Relaxed crystal structures

V5Al2H3 (R-3m), relaxed in r2SCAN:
{"group": "R-3m", "cell": {"a": 2.712, "c": 48.035}, "sites": [["V", "3a", 0, 0, 0], ["V", "6c", 0, 0, 0.1917], ["V", "6c", 0, 0, 0.2833], ["Al", "6c", 0, 0, 0.0958], ["H", "3b", 0, 0, 0.5], ["H", "6c", 0, 0, 0.3584]]}

V2H (C2/m), relaxed in r2SCAN:
{"group": "C2/m", "cell": {"a": 4.423, "b": 2.934, "c": 4.424, "beta": 97.23}, "sites": [["V", "4i", 0.2698, 0, 0.7329], ["H", "2a", 0, 0, 0]]}

V2H (P-4m2), relaxed in r2SCAN:
{"group": "P-4m2", "cell": {"a": 3.072, "c": 3.079}, "sites": [["V", "2g", 0, 0.5, 0.2632], ["H", "1a", 0, 0, 0]]}

V2H (C222), relaxed in r2SCAN:
{"group": "C222", "cell": {"a": 3.069, "b": 4.348, "c": 4.355}, "sites": [["V", "4k", 0.25, 0.25, 0.2701], ["H", "2a", 0, 0, 0]]}

V2H (P42/nnm), relaxed in r2SCAN:
{"group": "P4_2/nnm", "origin": 1, "cell": {"a": 4.351, "c": 3.081}, "sites": [["V", "4e", 0.25, 0.25, 0.25], ["H", "2a", 0, 0, 0]]}

V6Al2H3 (R32), relaxed in r2SCAN:
{"group": "R32", "cell": {"a": 6.9, "c": 8.524}, "sites": [["V", "9d", 0.7428, 0, 0], ["V", "9e", 0.2345, 0, 0.5], ["Al", "6c", 0, 0, 0.2456], ["H", "9d", 0.2537, 0, 0]]}

V3H (C2/m), relaxed in r2SCAN:
{"group": "C2/m", "cell": {"a": 9.593, "b": 3.037, "c": 6.135, "beta": 108.05}, "sites": [["V", "2a", 0, 0, 0], ["V", "2c", 0, 0, 0.5], ["V", "4i", 0.676, 0, 0.3342], ["V", "4i", 0.6649, 0, 0.8348], ["H", "4i", 0.0855, 0, 0.2914]]}

V2H (Pn-3m), relaxed in r2SCAN:
{"group": "Pn-3m", "origin": 1, "cell": {"a": 3.938}, "sites": [["V", "4b", 0.25, 0.25, 0.25], ["H", "2a", 0, 0, 0]]}
